Relaxed point defects in Na2In2SiSe6 (Cc)

Each is one defect in a periodic cell, named by the atoms that it adds and removes. Nearby atoms may have rearranged, and its site needn't be the most stable one. Unless it was free, the lattice is the bulk crystal's, which may come from another functional.

One interstitial In atom (In13Na12Se36Si6, charge +3), relaxed in r2SCAN+rVV10:
67
Lattice="12.6355 0 0.0711 -4.1185 0 12.0559 6.3178 -12.0831 0.0355" pbc="T T T"
In 4.222 -7.489 0.036
Na 6.13 -3.359 0.038
In 10.532 -11.638 0.114
Se 8.535 -10.051 0.803
Se 8.607 -1.953 0.765
Se 14.835 -6.003 0.853
Se 4.63 -9.655 1.402
Se 10.887 -5.733 1.384
Na 8.402 -7.03 1.546
Na 14.821 -11.058 1.622
Se 4.495 -1.638 1.593
Na 1.801 -2.461 1.994
Si 2.472 -6.221 3.006
Si 8.839 -2.223 3.002
Si 8.705 -10.221 3.061
Se 11.019 -10.168 3.364
Se 4.674 -6.132 3.516
Se 7.716 -4.129 3.53
Se 11.05 -2.154 3.55
In 11.619 -4.664 3.568
In 5.367 -8.661 3.661
Se 7.607 -12.053 3.762
Se 14.173 -8.247 3.799
In 5.425 -0.697 3.789
Se 7.961 -8.328 4.073
Se 1.528 -4.474 4.106
Se 8.005 -0.38 4.085
In 11.795 -8.291 5.028
Se 10.802 -5.998 5.737
Se 4.668 -9.931 5.8
Na 4.115 -4.493 5.868
In 8.281 -4.441 6.008
Se 4.516 -1.689 5.953
Na 10.536 -0.641 5.952
In 2.208 -0.523 6.126
In 2.535 -8.659 6.305
Se 12.871 -9.991 6.777
Se 6.466 -6.111 6.795
Se 0.25 -2.108 6.826
Na 8.831 -7.705 7.136
Se 2.605 -6.349 7.413
Se 8.898 -10.431 7.51
Se 8.964 -2.476 7.46
Na 12.649 -5.379 7.909
Na 6.149 -9.903 8.248
Na 6.321 -1.592 8.19
Si 12.955 -9.699 9.109
Si 6.654 -5.84 9.073
Si 0.408 -1.871 9.085
Se 2.572 -9.813 9.389
Se 8.873 -5.948 9.572
Se 2.611 -1.888 9.632
Se 11.823 -7.863 9.682
In 3.242 -7.262 9.734
Se 5.442 -4.036 9.672
In 9.534 -11.437 9.789
In 9.662 -3.439 9.778
Se -0.896 -0.135 9.773
Se 12.159 -11.573 10.125
Se 5.817 -7.7 10.098
Se -0.412 -3.749 10.112
Na 2.06 -11.474 11.819
Se 2.304 -6.163 11.833
Se 8.629 -2.243 11.792
Se 8.615 -10.315 11.902
Na 8.419 -7.514 11.958
In 6.423 -3.551 12.06

One interstitial In atom (In13Na12Se36Si6, charge +1), relaxed in r2SCAN+rVV10:
67
Lattice="12.6355 0 0.0711 -4.1185 0 12.0559 6.3178 -12.0831 0.0355" pbc="T T T"
In 10.571 -11.564 0.085
In 10.583 -3.57 0.113
Se 8.529 -10.076 0.781
Se 14.81 -5.961 0.768
Se 8.802 -1.834 0.959
Se 17.173 -9.621 1.299
Se 4.72 -1.621 1.442
Na 2.3 -3.02 1.465
Se 10.815 -5.687 1.56
Na 8.131 -6.547 2.014
Na 14.541 -10.487 2.079
In 11.658 -0.425 2.213
Si 2.446 -6.209 2.943
Si 8.771 -10.332 3.018
Si 8.71 -2.221 3.203
Se 4.667 -6.156 3.421
Se 10.978 -10.156 3.518
In 5.25 -8.694 3.537
Se 13.845 -7.981 3.677
Se 7.471 -4.03 3.726
In 5.307 -0.603 3.74
Se 1.539 -0.221 3.676
In 11.698 -4.8 3.805
Se 1.622 -4.321 3.96
Se 7.827 -8.538 4.082
Se 10.792 -2.312 4.153
Se 7.899 -0.331 4.176
Se 4.329 -9.834 5.644
Na 4.165 -4.602 5.82
Se 10.709 -5.884 5.911
Se 4.48 -1.797 5.861
Na 10.414 -8.684 5.956
In 14.776 -8.488 6.104
In 8.514 -4.519 6.116
In 2.257 -0.545 6.216
Na 10.447 -0.46 6.5
Se 12.814 -10.09 6.764
Se 6.509 -6.056 6.839
Se 0.255 -2.096 6.864
Se 2.517 -6.301 7.379
Se 8.801 -10.393 7.524
Na 6.258 -9.148 7.64
Se 8.745 -2.397 7.6
Na 12.55 -5.388 8.044
Na 6.105 -1.568 8.149
Si 13.032 -9.764 8.988
Si 6.709 -5.823 9.09
Si 0.436 -1.756 9.102
Se 2.648 -9.791 9.308
Se 11.849 -7.928 9.592
Se 8.913 -5.924 9.633
Se 2.663 -1.783 9.612
Se 5.578 -11.988 9.686
In 3.266 -7.262 9.656
In 9.573 -11.306 9.804
Se 5.498 -4.022 9.788
In 9.605 -3.408 9.797
Se 12.187 -11.572 10.124
Se 5.831 -7.684 10.085
Se -0.436 -3.582 10.19
Na 2.211 -11.408 11.509
Se 2.334 -6.162 11.776
Se 8.658 -10.222 11.93
In 0.077 -7.417 11.947
Se 8.668 -2.198 11.92
Na 8.278 -7.439 12.033
Na 2.306 -3.325 12.003

One interstitial In atom (In13Na12Se36Si6, charge +2, atomic moments summing to 0.6 μB), relaxed in r2SCAN+rVV10:
67
Lattice="12.6355 0 0.0711 -4.1185 0 12.0559 6.3178 -12.0831 0.0355" pbc="T T T"
In 10.546 -11.653 0.117
Se 8.563 -10.046 0.781
Se 8.627 -1.908 0.756
Se 14.84 -6.061 0.858
Se 4.667 -9.673 1.401
Se 10.848 -5.702 1.445
Se 4.533 -1.718 1.501
Na 14.802 -10.966 1.641
Na 8.34 -6.956 1.615
Na 1.881 -2.562 2.042
Si 8.769 -10.266 3.03
Si 2.467 -6.316 3.016
Si 8.82 -2.178 2.998
Se 11.054 -10.304 3.347
Se 4.674 -6.17 3.519
Se 11.036 -2.117 3.53
Se 7.608 -4.001 3.585
Se 7.6 -12.072 3.703
In 5.413 -8.685 3.663
In 11.573 -4.647 3.653
In 5.426 -0.795 3.731
Se 14.152 -8.323 3.756
Se 8.02 -8.374 4.072
Se 1.516 -4.559 4.12
Se 7.981 -0.324 4.054
In 11.672 -8.354 5.154
Se 4.695 -9.938 5.804
Se 10.648 -5.692 5.865
Na 4.091 -4.58 5.88
Se 4.447 -1.774 5.876
Na 10.488 -0.637 5.96
In 8.369 -4.271 6.054
In 2.199 -0.5 6.071
In 2.503 -8.703 6.192
Se 12.988 -10.181 6.811
Se 6.507 -5.979 6.794
Se 0.236 -2.077 6.794
Na 8.845 -7.631 7.094
Se 2.594 -6.442 7.41
Se 8.944 -10.412 7.468
Se 8.79 -2.238 7.569
Na 12.665 -5.382 7.889
Na 6.195 -9.878 8.23
Na 6.099 -1.568 8.185
Si 0.411 -1.855 9.049
Si 13.02 -9.788 9.098
Si 6.682 -5.789 9.065
Se 2.613 -9.888 9.489
Se 11.865 -7.935 9.636
Se 8.893 -5.877 9.598
Se 2.621 -1.866 9.577
In 3.266 -7.344 9.726
Se 5.446 -4.025 9.733
Se -0.86 -0.108 9.75
In 9.556 -11.412 9.766
In 9.641 -3.341 9.754
Se 5.864 -7.68 10.061
Se -0.428 -3.726 10.069
Se 12.161 -11.601 10.187
Se 2.299 -6.19 11.789
Na 2.081 -11.519 11.884
Se 8.612 -10.301 11.871
Se 8.691 -2.264 11.885
Na 8.35 -7.486 11.974
Na 2.102 -3.383 12.013
In 0.102 -7.534 12.052
In 6.453 -3.522 12.105

Se in place of one Na atom (In12Na11Se37Si6, charge +1), loosely relaxed in r2SCAN+rVV10:
66
Lattice="12.6355 0 0.0711 -4.1185 0 12.0559 6.3178 -12.0831 0.0355" pbc="T T T"
Se 6.156 -11.33 0.619
Se 8.302 -10.257 0.819
Se 14.876 -6.025 0.807
Se 8.574 -1.957 0.781
Se 10.814 -5.647 1.418
Na 14.716 -11.038 1.518
Se 4.631 -9.626 1.464
Se 4.489 -1.793 1.506
Na 8.128 -6.335 2.082
Na 1.812 -2.555 2.11
Si 2.484 -6.375 2.963
Si 8.778 -2.18 3.036
Si 8.681 -10.389 3.141
Se 10.921 -10.201 3.355
Se 4.716 -6.184 3.438
Se 14.188 -8.369 3.562
Se 10.991 -2.168 3.559
In 11.571 -4.727 3.698
Se 7.513 -3.929 3.723
In 5.362 -0.639 3.667
Se 1.205 -0.085 3.805
In 5.319 -8.677 3.894
Se 7.948 -0.271 4.002
Se 7.922 -8.453 4.059
Se 1.538 -4.622 4.091
Se 10.622 -5.864 5.789
Se 4.497 -1.758 5.817
Se 4.445 -9.883 5.944
Na 10.451 -8.707 5.899
Na 4.136 -4.587 5.864
Na 10.574 -0.628 5.961
In 14.802 -8.632 6.139
In 8.467 -4.468 6.128
In 2.252 -0.542 6.174
Se 12.813 -10.179 6.85
Se 6.502 -6.04 6.82
Se 0.287 -2.174 6.772
Se 2.449 -6.376 7.328
Se 8.785 -10.393 7.501
Se 8.884 -2.312 7.501
Na 12.46 -5.457 7.92
Na 6.285 -1.319 8.01
Na 6.174 -9.574 8.182
Si 0.402 -1.872 9.011
Si 13.041 -9.825 9.099
Si 6.708 -5.74 9.059
Se 2.621 -9.848 9.495
Se 11.824 -7.987 9.649
In 3.232 -7.323 9.585
Se 8.914 -5.831 9.606
Se 2.6 -1.83 9.581
Se -0.896 -0.089 9.601
Se 5.596 -3.863 9.668
In 9.546 -11.363 9.756
In 9.61 -3.301 9.771
Se 5.801 -7.55 10.133
Se -0.442 -3.698 10.092
Se 12.118 -11.596 10.249
Se 2.395 -6.232 11.775
Se 8.427 -10.315 11.856
In 0.145 -7.424 11.935
Na 2.076 -3.425 11.942
Se 8.736 -2.136 11.908
In 6.366 -11.87 12.036
Na 8.335 -7.45 11.983
In 6.494 -3.446 12.103

Se in place of one Na atom (In12Na11Se37Si6, charge +3), loosely relaxed in r2SCAN+rVV10:
66
Lattice="12.6355 0 0.0711 -4.1185 0 12.0559 6.3178 -12.0831 0.0355" pbc="T T T"
Se 6.304 -10.729 0.134
In 10.562 -3.577 0.067
Se 8.527 -9.951 0.8
Se 8.471 -2.173 0.793
Se 14.861 -5.854 0.884
Na 14.865 -11.358 1.204
Se 4.5 -9.491 1.498
Se 10.817 -5.741 1.475
Se 4.346 -1.754 1.455
Na 1.678 -2.613 2.079
Na 8.147 -6.211 2.249
Si 2.524 -6.294 3.023
Si 8.655 -10.29 3.146
Si 8.727 -2.203 3.055
Se 10.915 -10.163 3.234
Se 14.469 -8.444 3.514
Se 4.748 -6.063 3.502
Se 10.948 -2.188 3.547
In 5.356 -0.64 3.57
Se 7.451 -12.081 3.68
In 11.51 -4.749 3.741
Se 7.447 -3.892 3.842
In 5.386 -8.535 3.947
Se 7.932 -0.201 3.862
Se 7.975 -8.381 4.144
Se 1.482 -4.668 4.225
Se 4.438 -1.754 5.699
Se 10.592 -5.917 5.83
Se 4.573 -9.949 5.906
Na 10.787 -8.787 5.867
Na 4.122 -4.594 6.008
Na 10.402 -0.696 5.977
In 2.191 -0.547 6.043
In 14.983 -8.671 6.152
In 8.457 -4.507 6.192
Se 0.22 -2.127 6.721
Se 6.508 -6.137 6.879
Se 13.14 -10.336 7.038
Se 8.99 -10.43 7.379
Se 2.463 -6.495 7.494
Se 8.71 -2.339 7.559
Na 6.533 -9.192 7.789
Na 12.503 -5.278 7.81
Na 6.018 -1.605 8.123
Si 0.357 -1.824 8.961
Si 6.733 -5.874 9.123
Si 12.873 -9.903 9.242
Se 5.502 -12.028 9.536
Se 2.56 -1.86 9.546
In 9.43 -11.394 9.71
Se 11.774 -7.991 9.668
Se 8.922 -5.854 9.674
Se 5.395 -4.148 9.745
In 3.455 -7.033 9.789
In 9.51 -3.286 9.815
Se 2.481 -9.898 9.947
Se -0.524 -3.63 10.054
Se 5.896 -7.768 10.158
Se 12.034 -11.707 10.317
Se 8.479 -10.318 11.85
In 0.041 -7.28 11.942
Na 1.894 -3.433 11.931
Se 8.55 -2.099 11.88
In 6.409 -11.854 11.956
Se 2.38 -6.255 11.962
Na 8.428 -7.46 12.081

Se in place of one Na atom (In12Na11Se37Si6, charge -1), loosely relaxed in r2SCAN+rVV10:
66
Lattice="12.6355 0 0.0711 -4.1185 0 12.0559 6.3178 -12.0831 0.0355" pbc="T T T"
In 10.652 -3.459 0.063
Se 8.561 -10.092 0.783
Se 15.094 -5.915 0.831
Se 8.629 -1.951 0.802
Se 10.997 -5.683 1.371
Se 4.579 -9.66 1.541
Se 4.626 -1.711 1.462
Na 8.399 -6.817 1.709
Na 14.645 -10.814 1.798
Na 1.99 -2.528 2.026
Si 8.742 -10.322 3.038
Si 2.497 -6.268 2.997
Si 8.812 -2.217 3.049
Se 13.92 -8.138 3.534
Se 10.934 -10.213 3.619
Se 7.652 -4.049 3.647
Se 11.026 -2.172 3.567
Se 4.669 -6.147 3.666
In 11.624 -4.736 3.691
In 5.357 -0.647 3.7
Se 1.262 -0.059 3.69
In 5.279 -8.673 3.826
Se 7.886 -8.44 4.049
Se 1.57 -4.47 4.059
Se 7.957 -0.36 4.103
Se 10.646 -5.851 5.775
Se 4.432 -1.837 5.788
Se 4.221 -9.815 5.924
Na 10.785 -0.598 6.005
Na 10.138 -8.681 6.069
In 14.521 -8.553 6.052
Na 4.02 -4.68 6.129
In 8.545 -4.349 6.127
In 2.214 -0.528 6.125
Se 6.621 -5.924 6.847
Se 0.356 -2.267 6.802
Se 12.573 -10.111 6.871
Se 2.114 -6.409 7.387
Se 8.958 -2.168 7.496
Se 8.502 -10.464 7.56
Na 6.264 -1.392 7.927
Se 5.348 -8.721 8.059
Na 12.113 -5.752 8.186
Si 0.466 -1.931 9.048
Si 12.847 -9.951 9.137
Si 6.889 -5.682 9.085
In 3.324 -7.651 9.337
Se 2.389 -10.115 9.545
Se 9.107 -5.655 9.563
Se 2.655 -1.931 9.614
Se -0.79 -0.138 9.63
In 9.408 -11.433 9.745
Se 5.707 -3.835 9.664
In 9.716 -3.112 9.782
Se 11.673 -8.151 9.879
Se -0.396 -3.743 10.126
Se 11.981 -11.784 10.167
Se 6.116 -7.476 10.268
Se 2.514 -6.414 11.549
Se 8.56 -10.318 11.903
Na 8.678 -7.444 11.851
Na 1.958 -11.444 12.028
Na 2.147 -3.553 12.001
Se 8.752 -2.125 11.952
In 6.378 -11.696 12.08
In 0.262 -7.558 12.066

Se in place of one Na atom (In12Na11Se37Si6, charge -3), loosely relaxed in r2SCAN+rVV10:
66
Lattice="12.6355 0 0.0711 -4.1185 0 12.0559 6.3178 -12.0831 0.0355" pbc="T T T"
In 4.236 -7.602 0.033
Se 7.557 -12.02 0.18
Se 8.501 -2.214 0.748
Se 14.852 -6.056 0.775
Se 9.056 -9.242 1.04
Na 15.023 -11.313 1.269
Se 4.807 -9.735 1.355
Se 4.56 -1.651 1.53
Se 10.646 -6.077 1.729
Na 7.898 -6.548 2.05
Na 1.795 -2.194 1.961
Si 2.433 -6.261 2.951
Si 8.746 -2.268 2.973
Si 8.877 -10 3.132
Se 4.644 -6.189 3.509
Se 10.955 -2.236 3.538
Se 13.929 -8.111 3.646
Se 7.618 -11.865 3.675
In 5.298 -8.757 3.677
In 11.597 -4.794 3.717
In 5.39 -0.616 3.695
Se 7.536 -4.032 3.752
Se 11.022 -10.177 3.868
Se 1.561 -4.393 3.946
Se 8.008 -0.311 3.927
Se 7.844 -8.332 4.356
Se 4.332 -9.904 5.776
Se 4.445 -1.778 5.819
Na 4.135 -4.611 5.933
Se 10.786 -5.698 6.015
Na 10.442 -0.687 6.007
In 2.263 -0.369 5.991
In 14.747 -8.581 6.097
Na 10.514 -8.521 6.147
In 8.498 -4.502 6.137
Se 0.328 -2.079 6.619
Se 6.541 -6.136 6.761
Se 12.835 -10.168 6.914
Se 2.457 -6.393 7.381
Se 8.949 -10.377 7.548
Se 8.624 -2.319 7.522
Na 6.391 -9.261 7.583
Na 12.522 -5.536 8.256
Na 5.915 -1.704 8.276
Si 0.404 -1.665 8.846
Si 6.584 -5.863 9.015
Si 13.012 -9.85 9.164
Se 5.753 -11.803 9.312
Se 2.594 -1.868 9.482
Se 5.175 -4.229 9.601
Se 2.528 -9.884 9.727
Se 11.756 -8.04 9.743
In 3.223 -7.39 9.662
Se 8.78 -5.862 9.653
In 9.429 -3.291 9.798
In 9.471 -11.402 9.856
Se 5.816 -7.798 9.972
Se -0.576 -3.415 10.003
Se 12.094 -11.669 10.241
Se 2.233 -6.13 11.695
Na 1.899 -3.326 11.893
Se 8.467 -2.165 11.87
Se 8.459 -10.465 11.995
In 5.979 -11.635 12.076
Na 8.244 -7.614 12.111
In 6.481 -3.92 12.099

Se in place of one Na atom (In12Na11Se37Si6, charge +2, atomic moments summing to 0.7 μB), loosely relaxed in r2SCAN+rVV10:
66
Lattice="12.6355 0 0.0711 -4.1185 0 12.0559 6.3178 -12.0831 0.0355" pbc="T T T"
Se 6.205 -10.976 0.422
Se 8.427 -10.056 0.825
Se 8.52 -2.059 0.767
Se 14.869 -5.936 0.852
Na 14.784 -11.196 1.352
Se 10.88 -5.636 1.427
Se 4.599 -9.555 1.533
Se 4.425 -1.788 1.458
Na 1.742 -2.595 2.03
Na 8.225 -6.299 2.146
Si 2.499 -6.334 3.003
Si 8.752 -2.191 3.027
Si 8.688 -10.335 3.149
Se 10.934 -10.19 3.309
Se 14.277 -8.387 3.547
Se 4.731 -6.125 3.477
Se 10.97 -2.155 3.533
In 5.346 -0.655 3.605
In 11.571 -4.707 3.722
Se 7.493 -3.929 3.746
Se 1.161 -0.035 3.699
Se 7.924 -0.245 3.925
In 5.377 -8.582 4.005
Se 7.972 -8.417 4.126
Se 1.539 -4.613 4.154
Se 4.457 -1.762 5.749
Se 10.609 -5.875 5.788
Na 10.601 -8.738 5.89
Na 10.478 -0.656 5.938
Se 4.478 -9.912 5.97
Na 4.131 -4.599 5.964
In 14.847 -8.646 6.121
In 8.449 -4.489 6.141
In 2.209 -0.552 6.091
Se 0.237 -2.147 6.733
Se 6.5 -6.092 6.84
Se 12.937 -10.26 6.934
Se 8.888 -10.425 7.438
Se 2.448 -6.457 7.418
Se 8.804 -2.322 7.498
Na 12.45 -5.438 7.902
Na 6.326 -9.514 8.085
Na 6.162 -1.463 8.059
Si 0.379 -1.858 8.974
Si 6.71 -5.788 9.079
Si 12.955 -9.873 9.178
Se 8.915 -5.831 9.628
Se 2.577 -1.861 9.553
Se -0.856 -0.029 9.558
In 9.494 -11.4 9.735
Se 2.559 -9.953 9.655
Se 11.805 -8.004 9.707
In 3.292 -7.354 9.67
Se 5.514 -3.969 9.691
In 9.559 -3.286 9.767
Se 5.845 -7.638 10.142
Se -0.486 -3.671 10.062
Se 12.08 -11.662 10.297
Se 8.448 -10.313 11.839
Se 8.654 -2.039 11.83
Se 2.428 -6.296 11.853
Na 2.003 -3.472 11.918
In 6.378 -11.852 12.006
Na 8.382 -7.448 12.004
In 0.111 -7.336 11.982
In 6.496 -3.461 12.085

Se in place of one Na atom (In12Na11Se37Si6, charge -2, atomic moments summing to 0.6 μB), relaxed in r2SCAN+rVV10:
66
Lattice="12.6355 0 0.0711 -4.1185 0 12.0559 6.3178 -12.0831 0.0355" pbc="T T T"
In 4.255 -7.581 0.051
In 10.46 -3.825 0.064
Se 7.498 -12.009 0.24
Se 14.865 -6.04 0.775
Se 8.496 -2.177 0.761
Se 8.815 -9.422 0.992
Na 14.988 -11.236 1.301
Se 4.785 -9.72 1.375
Se 4.533 -1.696 1.537
Se 10.706 -5.929 1.604
Na 7.973 -6.576 2.019
Na 1.742 -2.198 1.972
Si 2.444 -6.253 2.948
Si 8.752 -2.259 3.009
Si 8.818 -10.053 3.147
Se 4.653 -6.163 3.505
Se 10.968 -2.209 3.527
In 5.278 -8.73 3.685
Se 13.94 -8.093 3.668
In 11.611 -4.756 3.718
Se 7.559 -4.05 3.723
In 5.363 -0.591 3.68
Se 7.606 -11.903 3.751
Se 11.014 -10.144 3.753
Se 1.563 -4.385 3.945
Se 7.991 -0.311 3.925
Se 7.848 -8.324 4.328
Se 4.341 -9.877 5.792
Se 4.485 -1.745 5.832
Na 4.076 -4.565 5.881
Se 10.761 -5.744 5.953
Na 10.495 -0.66 6.011
Na 10.515 -8.572 6.099
In 14.757 -8.563 6.126
In 8.486 -4.522 6.121
In 2.275 -0.395 6.062
Se 0.346 -2.12 6.637
Se 6.486 -6.084 6.794
Se 12.831 -10.15 6.914
Se 2.479 -6.368 7.402
Se 8.691 -2.342 7.495
Se 8.931 -10.37 7.568
Na 6.375 -9.24 7.631
Na 12.513 -5.566 8.208
Na 6.026 -1.597 8.235
Si 0.416 -1.707 8.862
Si 6.638 -5.875 9.049
Si 13.008 -9.842 9.169
Se 5.718 -11.864 9.332
Se 2.61 -1.873 9.49
Se 8.839 -5.923 9.619
Se 2.545 -9.895 9.679
In 3.206 -7.401 9.673
Se 5.327 -4.154 9.678
In 9.475 -3.356 9.749
Se 11.788 -8.016 9.758
In 9.463 -11.394 9.873
Se 5.81 -7.766 10.019
Se -0.552 -3.469 10.015
Se 12.086 -11.648 10.266
Se 2.269 -6.135 11.72
Se 8.425 -2.326 11.832
Na 1.896 -3.335 11.883
Se 8.406 -10.476 12.006
In 5.962 -11.729 12.059
Na 8.309 -7.605 12.072

Se in place of one In atom (In11Na12Se37Si6, charge +1), loosely relaxed in r2SCAN+rVV10:
66
Lattice="12.6355 0 0.0711 -4.1185 0 12.0559 6.3178 -12.0831 0.0355" pbc="T T T"
In 10.538 -3.567 0.079
Se 10.683 -11.448 0.379
Se 8.42 -10.034 0.709
Se 14.901 -5.995 0.808
Se 8.618 -1.944 0.813
Se 4.613 -9.723 1.433
Se 4.621 -1.729 1.363
Se 10.828 -5.704 1.512
Na 1.935 -2.563 1.906
Na 14.629 -10.563 2.071
Na 8.161 -6.484 2.052
Si 8.677 -10.297 2.951
Si 2.454 -6.246 2.984
Si 8.765 -2.233 3.059
Se 10.96 -10.309 3.253
Se 4.666 -6.163 3.523
Se 1.212 -0.046 3.583
In 5.301 -8.696 3.696
Se 13.909 -8.078 3.692
In 11.63 -4.688 3.744
Se 7.537 -4.033 3.7
Se 10.949 -2.155 3.672
In 5.27 -0.763 3.701
Se 7.919 -8.481 4.098
Se 1.587 -4.41 4.051
Se 7.836 -0.394 4.085
Se 4.392 -9.819 5.812
Na 10.553 -8.685 5.77
Se 10.721 -5.858 5.845
Se 4.244 -1.783 5.807
Na 4.116 -4.649 5.957
Na 10.146 -0.492 5.973
In 14.809 -8.506 6.13
In 8.497 -4.571 6.102
In 2.072 -0.369 6.052
Se 12.864 -10.136 6.791
Se 6.514 -6.127 6.828
Se -0.042 -1.613 7
Se 8.88 -10.312 7.467
Se 2.452 -6.372 7.499
Se 8.792 -2.427 7.528
Na 6.268 -9.332 7.871
Na 6.145 -1.576 7.941
Na 12.41 -5.602 8.134
Si 13.045 -9.888 9.041
Si 6.722 -5.858 9.074
Si 0.452 -1.741 9.202
Se 2.622 -9.972 9.501
Se 2.68 -1.904 9.5
Se 8.937 -5.946 9.605
In 9.624 -11.44 9.653
Se 11.823 -8.103 9.735
In 3.262 -7.427 9.716
Se 5.537 -4.031 9.7
In 9.547 -3.41 9.784
Se 5.755 -11.932 10.122
Se 12.19 -11.747 10.079
Se 5.855 -7.69 10.142
Se -0.465 -3.599 10.134
Se 8.768 -10.328 11.842
Se 2.341 -6.297 11.83
Na 2.205 -3.482 11.901
Se 8.644 -2.268 11.891
Na 14.598 -11.562 11.952
Na 8.362 -7.445 12.045
In 0.11 -7.579 12.078

Na in place of one Se atom (In12Na13Se35Si6, charge +1), relaxed in r2SCAN+rVV10:
66
Lattice="12.6355 0 0.0711 -4.1185 0 12.0559 6.3178 -12.0831 0.0355" pbc="T T T"
Na 12.559 -7.404 0.088
In 10.591 -3.655 0.14
In 10.311 -11.56 0.435
Na 7.501 -8.919 0.402
Se 14.965 -5.884 0.821
Se 8.656 -2.024 0.843
Se 4.663 -9.67 1.222
Se 10.737 -5.808 1.568
Se 4.711 -1.726 1.555
Na 14.65 -10.722 1.705
Na 2.097 -2.622 2.102
Na 7.963 -5.904 2.15
Si 9.063 -10.599 2.686
Si 2.555 -6.318 2.965
Si 8.859 -2.155 3.109
Se 8.075 -8.551 3.255
In 5.452 -8.794 3.543
Se 14.073 -8.223 3.517
Se 4.785 -6.241 3.475
Se 1.348 -0.084 3.537
Se 11.083 -10.276 3.669
Se 11.059 -2.207 3.651
In 11.636 -4.763 3.752
In 5.476 -0.717 3.803
Se 7.485 -3.785 3.915
Se 8.059 -0.228 4.034
Se 1.607 -4.575 4.123
Se 4.564 -9.879 5.688
Se 10.66 -5.863 5.861
Na 4.268 -4.599 5.858
Se 4.4 -1.761 5.899
Na 10.457 -8.7 5.992
In 14.927 -8.626 5.963
Na 10.32 -0.596 6.005
In 2.177 -0.429 6.044
In 8.516 -4.475 6.243
Se 12.995 -10.161 6.842
Se 6.564 -6.109 6.842
Se 0.13 -1.873 6.875
Se 2.538 -6.417 7.255
Se 8.654 -10.312 7.465
Se 8.811 -2.346 7.682
Na 12.615 -5.305 7.824
Na 6.114 -1.558 8.145
Na 5.961 -9.846 8.175
Si 13.032 -9.778 9.075
Si 6.718 -5.87 9.089
Si 0.35 -1.747 9.142
In 3.27 -7.306 9.511
Se 11.911 -7.876 9.564
Se 2.579 -1.745 9.586
Se 2.591 -9.895 9.697
Se 8.911 -5.964 9.663
In 9.331 -11.254 9.771
Se 5.527 -4.059 9.773
In 9.625 -3.442 9.869
Se -0.935 -0.042 9.962
Se 11.965 -11.543 10.081
Se 5.798 -7.733 10.086
Se -0.404 -3.699 10.079
Se 2.393 -6.243 11.721
Na 14.171 -11.902 11.865
Se 8.412 -10.225 11.936
In 0.091 -7.454 11.944
Na 2.102 -3.376 11.895
Se 8.742 -2.424 12.057

Na in place of one Se atom (In12Na13Se35Si6, charge +3), relaxed in r2SCAN+rVV10:
66
Lattice="12.6355 0 0.0711 -4.1185 0 12.0559 6.3178 -12.0831 0.0355" pbc="T T T"
Na 12.411 -7.307 0.139
In 10.467 -3.693 0.127
Na 7.679 -8.782 0.546
Se 14.945 -5.99 0.762
Se 8.505 -2.11 0.856
Se 4.905 -9.739 1.26
Na 14.988 -11.014 1.402
Se 10.526 -5.823 1.604
Se 4.63 -1.723 1.606
Na 2.018 -2.666 2.067
Na 7.734 -5.676 2.174
Si 2.507 -6.342 2.92
Si 8.8 -2.113 3.12
Se 10.973 -10.148 3.451
Se 14.247 -8.365 3.474
Se 4.729 -6.176 3.457
Si 8.803 -10.276 3.642
In 5.194 -8.74 3.637
Se 7.882 -8.285 3.637
Se 11.01 -2.172 3.614
Se 7.495 -12.024 3.746
In 11.536 -4.75 3.726
In 5.516 -0.624 3.767
Se 8.061 -0.094 3.931
Se 7.402 -3.647 4.046
Se 1.512 -4.631 4.066
Se 4.535 -9.895 5.802
Se 4.414 -1.801 5.781
Se 10.655 -5.809 5.888
Na 4.16 -4.673 5.894
In 14.896 -8.649 6.008
Na 10.403 -0.64 6.023
Na 10.723 -8.608 6.075
In 2.214 -0.559 6.152
In 8.5 -4.47 6.303
Se 13.014 -10.273 6.81
Se 6.531 -6.113 6.849
Se 0.245 -2.093 6.852
Se 8.754 -10.31 7.32
Se 2.396 -6.431 7.282
Se 8.872 -2.336 7.724
Na 6.155 -1.714 8.026
Na 6.094 -9.732 8.149
Na 12.438 -5.537 8.068
Si 13.107 -9.923 9.045
Si 6.682 -5.879 9.093
Si 0.244 -1.768 9.087
In 3.267 -7.308 9.493
In 9.702 -10.963 9.606
Se 11.779 -8.162 9.617
Se 2.643 -9.896 9.659
Se 8.88 -5.985 9.67
Se 5.46 -4.075 9.743
Se 5.362 -12.081 9.924
In 9.541 -3.467 9.932
Se 2.415 -1.516 9.859
Se 12.137 -11.77 10.023
Se 5.777 -7.737 10.115
Se -0.466 -3.661 10.14
Na 14.473 -11.885 11.742
Se 2.324 -6.318 11.704
In 0.924 -0.123 11.733
Se 8.697 -10.107 11.825
In 0.069 -7.607 11.958
Na 1.946 -3.541 11.96
Se 8.628 -2.487 12.116
